Relaxed structures: P6/mmm ThNi2(0001) on P63/mcm Hf5Ge3(0001)

4 cells of ThNi2(0001) on 1 of Hf5Ge3(0001), with [2-1-10] along [11-20]; the film is strained by −2.5% and −2.5% in the plane and +3.3% along its normal. The learned potential PET-MAD placed the film on the substrate, for up to three pairs of terminations. DFT then relaxed up to 6 Å on each side of the interface, with the rest of the substrate held and the rest of the film rigid, and the same atoms of each slab alone.

The interface (15 Ge, 25 Hf, 32 Ni and 16 Th atoms), relaxed in r2SCAN+rVV10:
88
Lattice="7.929 0 0 -3.9645 6.8667 0 0 0 40.32" pbc="T T F"
Ge -1.54 2.676 6.697
Ge 2.421 4.187 6.692
Ge -0.865 6.866 6.691
Hf 0.959 1.649 6.804
Hf -3.009 5.219 6.807
Hf 2.074 6.865 6.816
Hf 3.966 2.287 7.861
Hf -0.001 4.578 7.861
Hf 6.937 1.718 9.449
Ge 1.558 2.693 9.391
Ge -2.405 4.168 9.391
Hf 2.971 5.141 9.444
Hf -1.982 6.865 9.441
Ge 0.853 6.864 9.393
Hf 3.966 2.287 10.775
Hf 0.001 4.577 10.775
Ge 3.087 0 12.179
Hf 5.928 0 12.179
Hf 1.001 1.733 12.179
Ge -1.543 2.673 12.179
Ge 2.421 4.194 12.179
Hf -2.964 5.133 12.179
Hf 3.965 2.289 13.554
Hf 0 4.578 13.554
Hf 6.924 1.725 14.907
Ge 1.547 2.688 14.931
Ge 5.496 4.186 14.949
Hf 2.984 5.176 14.923
Hf -1.979 6.862 14.905
Ge 0.868 6.856 14.943
Hf 3.954 2.264 16.322
Hf -0.027 4.567 16.33
Hf 0.923 1.629 17.644
Ge 6.312 2.753 17.631
Ge 2.353 4.087 17.557
Ge -0.786 6.848 17.643
Hf 4.898 5.204 17.895
Hf 2.041 6.854 17.857
Hf 3.957 2.273 19.266
Hf -0.029 4.566 19.293
Ni 2.708 4.837 19.728
Ni 0.019 0.122 19.809
Ni 2.389 0.04 19.904
Ni -1.215 2.166 19.932
Ni 1.409 2.467 19.972
Ni 1.149 6.856 20.309
Ni 5.225 4.503 20.387
Ni 3.096 3.305 21.533
Th -0.957 5.638 22.316
Th 3.051 5.791 22.276
Th 0.893 2.03 22.397
Th 5.176 2.078 22.362
Ni 3.012 3.312 24.081
Ni 1.046 4.444 24.183
Ni 4.976 4.439 24.224
Ni 3.016 1.045 24.274
Ni -0.939 3.348 24.277
Ni -2.905 6.715 24.261
Ni 0.997 6.706 24.272
Ni 6.957 1.01 24.36
Th 1.017 2.162 26.188
Th 4.982 2.162 26.188
Th -0.965 5.595 26.188
Th 3 5.595 26.188
Ni 3 1.017 28.129
Ni 6.964 1.017 28.129
Ni -0.965 3.306 28.129
Ni 3 3.306 28.129
Ni 1.017 4.451 28.129
Ni 4.982 4.451 28.129
Ni -2.947 6.74 28.129
Ni 1.017 6.74 28.129
Th 1.01 2.16 29.999
Th 4.974 2.16 29.999
Th -0.973 5.593 29.999
Th 2.992 5.593 29.999
Ni 3.006 1.014 32.048
Ni 6.971 1.014 32.048
Ni 1.024 4.447 32.048
Ni 4.988 4.447 32.048
Ni -0.958 3.303 32.065
Ni 3.007 3.303 32.065
Ni -2.94 6.737 32.065
Ni 1.025 6.737 32.065
Th 1.021 2.158 33.675
Th 4.986 2.158 33.675
Th -0.961 5.591 33.675
Th 3.004 5.591 33.675

The slab of P63/mcm Hf5Ge3(0001) alone (15 Ge and 25 Hf atoms), relaxed in r2SCAN+rVV10:
40
Lattice="7.929 0 0 -3.9645 6.8667 0 0 0 25.6" pbc="T T F"
Ge -1.54 2.676 6.602
Ge 2.421 4.187 6.597
Ge -0.865 6.866 6.595
Hf 0.959 1.649 6.709
Hf -3.009 5.219 6.712
Hf 2.074 6.865 6.72
Hf 3.966 2.287 7.765
Hf -0.001 4.578 7.765
Ge 1.558 2.693 9.296
Ge -2.405 4.168 9.296
Hf 2.971 5.141 9.349
Hf -1.982 6.865 9.346
Ge 0.853 6.864 9.298
Hf 6.937 1.718 9.353
Hf 3.966 2.287 10.68
Hf 0.001 4.577 10.68
Ge 3.087 0 12.084
Hf 5.928 0 12.084
Hf 1.001 1.733 12.084
Ge -1.543 2.673 12.084
Ge 2.421 4.194 12.084
Hf -2.964 5.133 12.084
Hf 3.965 2.289 13.459
Hf 0 4.578 13.459
Hf 2.011 0.008 14.834
Ge 4.841 0.005 14.815
Hf -0.999 1.746 14.833
Ge -2.416 4.195 14.815
Hf 2.979 5.16 14.818
Ge 1.558 2.699 14.853
Hf 3.977 2.29 16.251
Hf -0.005 4.589 16.251
Hf 5.976 0.012 17.408
Hf -2.976 5.18 17.41
Hf 0.954 1.651 17.456
Ge 2.397 4.153 17.732
Ge 6.361 2.713 17.793
Ge -0.83 6.865 17.796
Hf 3.92 2.302 18.982
Hf 0.031 4.544 18.982

The strained slab of P6/mmm ThNi2(0001) alone (32 Ni and 16 Th atoms), relaxed in r2SCAN+rVV10:
48
Lattice="7.929 0 0 -3.9645 6.8667 0 0 0 26.88" pbc="T T F"
Ni 5.61 3.325 6.749
Ni 1.656 0.856 6.782
Ni 4.189 0.865 6.783
Ni 0.186 3.317 6.764
Ni 1.483 5.534 6.775
Ni 4.338 5.487 6.769
Ni 6.871 0.967 6.891
Ni 2.93 3.24 6.893
Th -1.042 5.551 8.221
Th 0.961 2.141 8.784
Th 4.908 2.141 8.798
Th 2.924 5.59 8.786
Ni 2.928 0.988 10.713
Ni -1.026 3.32 10.701
Ni 0.918 4.46 10.678
Ni 4.933 4.458 10.701
Ni -2.982 6.712 10.679
Ni 0.936 6.716 10.713
Ni 6.904 1.009 10.828
Ni 2.93 3.304 10.829
Th 0.953 2.158 12.621
Th 4.917 2.158 12.621
Th -1.029 5.592 12.621
Th 2.935 5.592 12.621
Ni 2.935 1.014 14.562
Ni 6.9 1.014 14.562
Ni -1.029 3.303 14.562
Ni 2.935 3.303 14.562
Ni 0.953 4.447 14.562
Ni 4.917 4.447 14.562
Ni -3.012 6.736 14.562
Ni 0.953 6.736 14.562
Th 0.945 2.156 16.432
Th 4.91 2.156 16.432
Th -1.037 5.59 16.432
Th 2.927 5.59 16.432
Ni 2.941 1.01 18.481
Ni 6.906 1.01 18.481
Ni -1.022 3.3 18.497
Ni 2.942 3.3 18.497
Ni 0.959 4.444 18.481
Ni 4.924 4.444 18.481
Ni -3.005 6.733 18.497
Ni 0.96 6.733 18.497
Th 0.957 2.155 20.108
Th 4.921 2.155 20.108
Th -1.026 5.588 20.108
Th 2.939 5.588 20.108

The interface (15 Ge, 25 Hf, 32 Ni and 16 Th atoms), relaxed in r2SCAN+rVV10:
88
Lattice="7.929 0 0 -3.9645 6.8667 0 0 0 40.96" pbc="T T F"
Hf 3.962 2.301 6.576
Ge 3.141 0.023 7.856
Ge 6.344 2.705 7.868
Ge 2.413 4.147 7.868
Hf 0.961 1.668 8.117
Hf -3.001 5.212 8.122
Hf 2.047 6.863 8.12
Hf -0.005 4.581 9.107
Hf 3.964 2.289 9.328
Hf 2.006 0.01 10.678
Hf 6.915 1.734 10.679
Ge 1.53 2.698 10.684
Ge -2.392 4.191 10.685
Hf 2.964 5.118 10.676
Ge 0.861 6.843 10.684
Hf 3.965 2.289 12.074
Hf 0 4.578 12.074
Ge 3.087 0 13.449
Hf 5.928 0 13.449
Hf 1.001 1.733 13.449
Ge -1.543 2.673 13.449
Ge 2.421 4.194 13.449
Hf -2.964 5.133 13.449
Hf 3.972 2.29 14.83
Hf -0.004 4.583 14.832
Hf 1.991 0.002 16.23
Hf -0.992 1.738 16.217
Ge 1.551 2.699 16.21
Ge -2.413 4.195 16.213
Hf 2.981 5.158 16.22
Ge 0.88 6.861 16.211
Hf 3.969 2.287 17.562
Hf 0.004 4.583 17.629
Ge 3.129 0.011 18.967
Hf 0.969 1.734 19.001
Ge 6.368 2.692 18.956
Ge 2.418 4.154 18.962
Hf -2.922 5.151 19.016
Hf 1.998 6.829 18.991
Ni 0.024 4.583 20.073
Hf 3.977 2.292 20.319
Ni 0.031 0.019 20.793
Ni -1.831 3.666 21.236
Ni 0.108 6.644 21.244
Ni 2.017 1.027 21.348
Ni 6.084 1.231 21.294
Ni 1.729 3.46 21.251
Ni 3.836 4.641 21.322
Th 0.037 2.322 23.027
Th -2.013 5.688 23.01
Th 1.933 5.779 23.016
Th 3.967 2.313 23.307
Ni 7.915 0.012 24.968
Ni -0.009 4.604 24.986
Ni 3.958 0 25.102
Ni 1.945 1.132 25.062
Ni 5.956 1.165 25.097
Ni 1.955 3.444 25.096
Ni -1.969 3.475 25.108
Ni 3.938 4.622 25.074
Th -0.011 2.304 26.994
Th 3.953 2.304 26.994
Th -1.993 5.737 26.994
Th 1.971 5.737 26.994
Ni 3.953 0.015 28.934
Ni 7.918 0.015 28.934
Ni 1.971 1.159 28.934
Ni 5.936 1.159 28.934
Ni 1.971 3.448 28.934
Ni 5.936 3.448 28.934
Ni -0.011 4.593 28.934
Ni 3.953 4.593 28.934
Th -0.019 2.302 30.805
Th 3.946 2.302 30.805
Th -2.001 5.735 30.805
Th 1.963 5.735 30.805
Ni -0.004 0.012 32.87
Ni 3.96 0.012 32.87
Ni 1.978 1.156 32.854
Ni 5.942 1.156 32.854
Ni -1.986 3.445 32.87
Ni 1.978 3.445 32.87
Ni -0.005 4.589 32.854
Ni 3.96 4.589 32.854
Th -0.007 2.3 34.48
Th 3.957 2.3 34.48
Th -1.99 5.733 34.48
Th 1.975 5.733 34.48

The slab of P63/mcm Hf5Ge3(0001) alone (15 Ge and 25 Hf atoms), relaxed in r2SCAN+rVV10:
40
Lattice="7.929 0 0 -3.9645 6.8667 0 0 0 26.88" pbc="T T F"
Hf 3.962 2.301 6.567
Ge 3.141 0.023 7.846
Ge 6.344 2.705 7.858
Ge 2.413 4.147 7.859
Hf 0.961 1.668 8.108
Hf -3.001 5.212 8.113
Hf 2.047 6.863 8.111
Hf -0.005 4.581 9.097
Hf 3.964 2.289 9.319
Hf 2.006 0.01 10.669
Hf 6.915 1.734 10.67
Ge 1.53 2.698 10.675
Ge -2.392 4.191 10.676
Hf 2.964 5.118 10.667
Ge 0.861 6.843 10.675
Hf 3.965 2.289 12.065
Hf 0 4.578 12.065
Ge 3.087 0 13.44
Hf 5.928 0 13.44
Hf 1.001 1.733 13.44
Ge -1.543 2.673 13.44
Ge 2.421 4.194 13.44
Hf -2.964 5.133 13.44
Hf 3.97 2.284 14.839
Hf 0.001 4.588 14.844
Hf 2.015 0.007 16.205
Hf -1.006 1.746 16.186
Ge 1.537 2.715 16.196
Ge -2.39 4.192 16.192
Hf 2.986 5.144 16.195
Ge 0.873 6.841 16.211
Hf 3.966 2.292 17.58
Hf 0.006 4.584 17.8
Hf -2.987 5.2 18.748
Hf 6.019 0.008 18.76
Hf 0.964 1.67 18.761
Ge 3.12 0.012 19.119
Ge -1.555 2.705 19.097
Ge 2.419 4.176 19.089
Hf 3.967 2.303 20.256

The interface (15 Ge, 25 Hf, 32 Ni and 16 Th atoms), relaxed in r2SCAN+rVV10:
88
Lattice="7.929 0 0 -3.9645 6.8667 0 0 0 40.32" pbc="T T F"
Hf 3.963 2.299 6.509
Hf -0.011 4.583 6.507
Ge 3.132 0.004 7.764
Ge -1.566 2.712 7.767
Ge 2.393 4.157 7.764
Hf 5.969 0.002 8.078
Hf 0.978 1.695 8.076
Hf -2.989 5.177 8.077
Hf 3.965 2.288 9.256
Hf -0.002 4.577 9.255
Hf 2.955 5.118 10.65
Hf 2.013 0 10.651
Hf 6.921 1.742 10.652
Ge 1.546 2.677 10.675
Ge -2.418 4.188 10.677
Ge 0.873 6.865 10.676
Hf 3.965 2.289 12.054
Hf 0 4.578 12.054
Ge 3.087 0 13.43
Hf 5.928 0 13.43
Hf 1.001 1.733 13.43
Ge -1.543 2.673 13.43
Ge 2.421 4.194 13.43
Hf -2.964 5.133 13.43
Hf 3.986 2.302 14.853
Hf -0.014 4.584 14.85
Hf 2.017 0.026 16.14
Hf 2.953 5.153 16.142
Hf -1 1.732 16.235
Ge 1.566 2.707 16.156
Ge -2.427 4.214 16.207
Ge 0.846 6.854 16.175
Hf 4.096 2.322 17.763
Hf -0.094 4.495 17.774
Hf 1.025 1.664 18.728
Hf -3.141 5.476 18.756
Hf 1.981 6.779 18.76
Ge 2.386 4.049 18.878
Ge -0.769 6.839 18.927
Ge -1.516 2.674 19.275
Ni 4.47 3.679 20.372
Ni -1.263 4.925 20.416
Ni 4.651 1.275 20.477
Ni 0.623 3.306 20.64
Ni 7.418 0.789 20.653
Ni 2.59 5.301 20.803
Ni 2.068 0.64 20.863
Th 2.883 2.889 22.391
Th 0.521 6.091 22.38
Th 6.331 2.752 22.484
Th -3.343 5.907 22.532
Ni 0.711 1.696 22.605
Ni 2.528 0.464 24.128
Ni 0.606 3.738 24.235
Ni 6.555 0.421 24.439
Ni 4.538 1.524 24.517
Ni -1.304 5.04 24.536
Ni 2.545 4.989 24.518
Ni 4.609 3.855 24.629
Ni 0.605 1.513 24.905
Th -1.355 2.703 26.393
Th 2.609 2.703 26.393
Th -3.338 6.136 26.393
Th 0.627 6.136 26.393
Ni 2.609 0.414 28.334
Ni 6.574 0.414 28.334
Ni 0.627 1.559 28.334
Ni 4.591 1.559 28.334
Ni 0.627 3.848 28.334
Ni 4.591 3.848 28.334
Ni -1.355 4.992 28.334
Ni 2.609 4.992 28.334
Th -1.363 2.701 30.204
Th 2.601 2.701 30.204
Th -3.345 6.134 30.204
Th 0.619 6.134 30.204
Ni 2.616 0.411 32.27
Ni 6.581 0.411 32.27
Ni 0.633 1.555 32.253
Ni 4.598 1.555 32.253
Ni 0.634 3.845 32.27
Ni 4.598 3.845 32.27
Ni -1.349 4.989 32.253
Ni 2.615 4.989 32.253
Th -1.352 2.699 33.88
Th 2.613 2.699 33.88
Th -3.334 6.133 33.88
Th 0.631 6.133 33.88

The slab of P63/mcm Hf5Ge3(0001) alone (15 Ge and 25 Hf atoms), relaxed in r2SCAN+rVV10:
40
Lattice="7.929 0 0 -3.9645 6.8667 0 0 0 25.6" pbc="T T F"
Hf 3.963 2.299 6.597
Hf -0.011 4.583 6.596
Ge 3.132 0.004 7.852
Ge -1.566 2.712 7.855
Ge 2.393 4.157 7.852
Hf 5.969 0.002 8.166
Hf 0.978 1.695 8.165
Hf -2.989 5.177 8.165
Hf 3.965 2.288 9.344
Hf -0.002 4.577 9.343
Hf 2.013 0 10.739
Hf 6.921 1.742 10.741
Hf 2.955 5.118 10.738
Ge 1.546 2.677 10.764
Ge -2.418 4.188 10.765
Ge 0.873 6.865 10.764
Hf 3.965 2.289 12.143
Hf 0 4.578 12.143
Ge 3.087 0 13.518
Hf 5.928 0 13.518
Hf 1.001 1.733 13.518
Ge -1.543 2.673 13.518
Ge 2.421 4.194 13.518
Hf -2.964 5.133 13.518
Hf 3.973 2.294 14.928
Hf 0.001 4.587 14.928
Hf 6.924 1.737 16.241
Hf -1.959 6.863 16.243
Ge 4.815 0 16.288
Ge 1.563 2.706 16.277
Ge -2.407 4.169 16.289
Hf 2.987 5.172 16.273
Hf 3.948 2.296 17.869
Hf 0.016 4.571 17.869
Hf 0.966 1.671 18.815
Hf 4.957 5.13 18.856
Hf 1.971 6.857 18.853
Ge 6.395 2.641 19.084
Ge 2.438 4.221 19.131
Ge -0.91 6.857 19.089
